Crystal record: Cs2SCl2Br4 (I4/mmm)

Cs2SCl2Br4 was modelled from K2SeCl2Br4 (I4/m; itself a constructed crystal) by replacing K by Cs, then replacing Se by S.

HSE06: hybrid DFT (VASP), gave the structure
r2SCAN: meta-GGA DFT (VASP), relaxed for itself
PET-OMat-S+D3(BJ): machine-learned potential, relaxed for itself

Computing times, on virtual CPUs of a shared Intel Xeon server
Method | k-points | One run
HSE06 (VASP) | 2×2×2 | 7.8 min on 2 CPUs
r2SCAN (VASP) | 5×5×5 | 3.5 min on 2 CPUs
LC-ωPBE (VASP) | 3×3×3 | 3.9 min on 12 CPUs
PET-OMat-S+D3(BJ) | n/a | under 1 s on 1 CPU
One run is the wall time to compute the 9-atom cell from scratch, at fixed geometry with those k-points, plus any analysis of its bands, orbitals and charges, which differs between methods. Semilocal runs correct the energies, forces and stresses of HSE06 (VASP) for a coarse k-mesh, and a single run's time leaves them out.

The formation energy's elemental references include the Br2 molecule and the S8 molecule. The HSE06 k-mesh is coarse, which can put its gap about 0.05 eV off.

The crystal is tetragonal (I4/mmm). Its primitive cell in JSON:
{"lattice_angstrom": [[-3.7761, 3.7761, 5.4777], [3.7761, -3.7761, 5.4777], [3.7761, 3.7761, -5.4777]], "species": ["Cl", "Cl", "Cs", "Cs", "S", "Br", "Br", "Br", "Br"], "fractional": [[0.2108, 0.2108, 0.0], [0.7892, 0.7892, 0.0], [0.75, 0.25, 0.5], [0.25, 0.75, 0.5], [0.0, 0.0, 0.0], [0.2325, 0.2325, 0.465], [0.7675, 0.7675, 0.535], [0.2325, 0.7675, 0.0], [0.7675, 0.2325, 0.0]]}

Band gap (eV): HSE06 gives 2.58, r2SCAN gives 1.76
Formation energy (eV/atom): HSE06 gives −0.942, r2SCAN gives −1.131, PET-OMat-S+D3(BJ) gives −1.237
Volume per atom (Å³): HSE06 gives 34.71, r2SCAN gives 33.34, PET-OMat-S+D3(BJ) gives 32.65
Bulk modulus (GPa): PET-OMat-S+D3(BJ) gives 13

In HSE06 the gap is indirect; the conduction edge is mainly S p and Br p. LC-ωPBE typically makes a semiconductor's gap 4.5 eV too wide. The hybrid LC-ωPBE in the program VASP disagrees on the band gap, giving 6.68 eV.

At 0 K, PBEsol in the program VASP finds no imaginary vibration at the zone centre.